Relaxed surfaces of CuVTl2Te4 (Fddd)

Miller indices refer to the conventional cell with roughly a = 5.8 Å, b = 13.6 Å, c = 24.2 Å. A slab's termination, or an adsorbate's site, needn't be the most stable one. Unless it was free, the lattice is the bulk crystal's, which may come from another functional.

A (001) slab (2 Cu, 8 Te, 4 Tl and 2 V atoms), relaxed in r2SCAN+rVV10:
16
Lattice="5.8837 0 0 2.9418 7.0135 0 0 0 24.0018" pbc="T T F"
Te 5.124 3.815 7.447
Te 8.114 6.705 7.447
Tl 2.206 1.753 7.749
V 3.677 5.26 8.875
Cu 6.619 5.26 8.976
Te 2.323 3.822 10.429
Te 5.032 6.698 10.429
Tl 5.148 1.753 10.506
Tl 3.677 5.26 13.496
Te 3.794 0.315 13.573
Te 6.503 3.192 13.573
Cu 2.206 1.753 15.026
V 5.148 1.753 15.127
Tl 6.619 5.26 16.253
Te 0.711 0.308 16.555
Te 3.702 3.199 16.555

A (013) slab (6 Cu, 24 Te, 12 Tl and 6 V atoms), relaxed in r2SCAN+rVV10 with the first 20 atoms held:
48
Lattice="5.8837 0 0 0 24.3235 0 0 0 25.6008" pbc="T T F"
Te 3.757 5.573 10.799
Te 2.127 17.735 10.799
Te 0.815 0.578 11.283
Te 5.069 12.74 11.283
Te 0.656 8.112 12.271
Te 5.228 20.274 12.271
Tl 3.677 2.238 12.485
Tl 2.206 14.399 12.485
Cu 2.206 6.109 12.8
V 5.148 6.109 12.8
V 0.735 18.271 12.8
Cu 3.677 18.271 12.8
Tl 3.677 9.98 13.115
Tl 2.206 22.142 13.115
Te 0.656 4.106 13.329
Te 5.228 16.267 13.329
Te 0.815 11.64 14.318
Te 5.069 23.802 14.318
Te 3.757 6.645 14.802
Te 2.127 18.806 14.802
Te 5.193 11.509 7.323
Te 0.691 23.671 7.323
Te 3.605 1.944 8.637
Te 2.278 14.106 8.637
Tl 5.187 8.665 9.018
Tl 0.697 20.827 9.018
V 2.161 0.003 9.212
V 3.723 12.165 9.212
Cu 0.774 12.119 9.33
Cu 5.11 24.281 9.33
Te 2.393 10.15 9.904
Te 3.491 22.312 9.904
Tl 0.756 3.588 9.959
Tl 5.127 15.75 9.959
Tl 0.756 8.63 15.642
Tl 5.127 20.792 15.642
Te 2.393 2.068 15.697
Te 3.491 14.23 15.697
Cu 0.774 0.099 16.27
Cu 5.11 12.261 16.27
V 3.723 0.053 16.389
V 2.161 12.215 16.389
Tl 5.187 3.553 16.583
Tl 0.697 15.715 16.583
Te 3.605 10.274 16.964
Te 2.278 22.436 16.964
Te 5.193 0.709 18.278
Te 0.691 12.871 18.278

A (012) slab (6 Cu, 24 Te, 12 Tl and 6 V atoms), relaxed in r2SCAN+rVV10 with the first 28 atoms held:
48
Lattice="5.8837 0 0 2.9418 18.5927 0 0 0 30.2021" pbc="T T F"
Te 3.598 14.689 11.508
V 2.206 12.622 11.648
Cu 5.148 12.622 11.648
Te 3.598 10.555 11.789
Te 2.127 5.824 11.883
Tl 6.619 16.363 12.69
Tl 2.206 2.229 12.908
Te 6.698 12.769 13.715
Te 5.228 8.038 13.81
Cu 3.677 5.971 13.95
V 6.619 5.971 13.95
Te 5.228 3.904 14.09
Te 3.757 17.766 14.185
Tl 2.206 9.713 14.992
Tl 3.677 14.171 15.21
Te 2.127 6.118 16.017
Te 3.598 1.387 16.112
V 5.148 17.913 16.252
Cu 8.09 17.913 16.252
Te 6.54 15.846 16.392
Te 5.069 11.115 16.487
Tl 0.735 3.062 17.294
Tl 5.148 7.52 17.512
Te 3.757 18.06 18.319
Te 2.286 13.329 18.414
V 3.677 11.262 18.554
Cu 6.619 11.262 18.554
Te 2.286 9.195 18.694
Te 5.219 0.306 7.355
Tl 8.1 15.624 8.545
Te 2.298 2.644 9.112
V 3.745 0.616 9.31
Cu 0.798 0.56 9.436
Te 6.677 12.492 9.6
Te 5.349 17.109 9.587
Tl 5.143 3.962 10.657
Tl 6.671 9.002 10.916
Te 5.079 0.781 11.466
Te 3.746 4.51 18.736
Tl 5.096 14.882 19.286
Tl 3.683 1.329 19.545
Te 6.419 6.775 20.615
Te 5.09 11.392 20.603
Cu 2.144 4.731 20.767
V 5.08 4.675 20.892
Te 0.644 2.647 21.09
Tl 3.667 8.26 21.657
Te 3.607 4.985 22.847

A (010) slab (4 Cu, 16 Te, 8 Tl and 4 V atoms), relaxed in r2SCAN+rVV10:
32
Lattice="5.8837 0 0 2.9418 12.2038 0 0 0 28.0153" pbc="T T F"
Te 2.238 1.594 7.345
Te 5.117 4.508 7.345
Cu 0.735 3.051 8.83
V 3.677 3.051 8.76
Tl 3.714 7.004 8.867
Tl 6.582 11.302 8.867
Te 5.039 1.623 10.326
Te 2.316 4.479 10.326
Te 6.516 7.675 10.67
Te 3.781 10.631 10.67
Cu 2.206 9.153 12.11
V 5.148 9.153 12.139
Tl 2.189 1.355 12.333
Tl 5.166 4.747 12.333
Te 3.737 7.705 13.611
Te 6.56 10.601 13.611
Te 5.208 1.603 14.404
Te 2.147 4.499 14.404
Tl 6.601 7.457 15.682
Tl 3.695 10.849 15.682
V 0.735 3.051 15.876
Cu 3.677 3.051 15.905
Te 2.103 1.573 17.345
Te 5.252 4.529 17.345
Te 3.568 7.725 17.689
Te 6.728 10.581 17.689
Tl 5.185 0.902 19.149
Tl 2.17 5.2 19.149
Cu 5.148 9.153 19.185
V 2.206 9.153 19.256
Te 6.65 7.696 20.67
Te 3.646 10.61 20.67

A (021) slab (8 Cu, 32 Te, 16 Tl and 8 V atoms), relaxed in r2SCAN+rVV10 with the first 32 atoms held:
64
Lattice="5.8837 0 0 2.9418 25.3953 0 0 0 29.9851" pbc="T T F"
Te 5.228 15.988 11.786
Tl 6.619 9.918 12.004
Te 5.069 3.449 12.336
Cu 5.148 21.01 12.465
V 8.09 21.01 12.465
Te 2.127 13.177 12.594
Tl 3.677 6.708 12.926
Te 2.286 0.637 13.143
Te 3.598 22.821 13.471
Tl 2.206 16.751 13.689
Te 3.757 10.282 14.021
Cu 0.735 2.448 14.15
V 3.677 2.448 14.15
Te 6.698 20.01 14.279
Tl 5.148 13.541 14.611
Te 6.54 7.47 14.829
Te 2.286 4.259 15.156
Tl 6.619 23.584 15.374
Te 5.069 17.115 15.706
Cu 2.206 9.281 15.835
V 5.148 9.281 15.835
Te 5.069 1.448 15.964
Tl 3.677 20.374 16.296
Te 2.286 14.303 16.514
Te 6.54 11.092 16.842
Tl 5.148 5.022 17.059
Te 3.757 23.948 17.391
V 3.677 16.114 17.52
Cu 6.619 16.114 17.52
Te 3.757 8.281 17.65
Tl 2.206 1.812 17.981
Te 6.54 21.136 18.199
Te 6.691 8.379 7.295
Te 3.66 5.53 8.085
Tl 2.183 11.225 8.151
V 2.231 7.333 9.043
Te 2.231 15.213 8.96
Cu 5.171 7.347 9.089
Te 5.305 12.364 9.777
Tl 6.716 18.094 9.805
Te 3.608 9.124 10.159
Tl 2.318 3.592 10.312
V 6.679 14.213 10.736
Te 6.668 22.002 10.656
Cu 3.705 14.152 10.775
Te 0.851 6.38 10.928
Te 3.579 19.177 11.489
Tl 7.979 24.9 11.495
Tl 3.788 12.225 18.49
Te 2.305 17.948 18.496
Te 2.091 5.349 19.057
V 5.089 22.911 19.249
Cu 8.063 22.973 19.21
Te 5.1 15.123 19.329
Tl 6.508 8.137 19.673
Te 5.218 2.605 19.826
Tl 5.051 19.03 20.18
Te 6.462 24.76 20.208
V 0.711 4.396 20.942
Cu 3.654 4.382 20.896
Te 3.652 21.911 21.025
Tl 0.759 0.504 21.834
Te 5.166 6.199 21.9
Te 2.135 3.35 22.69
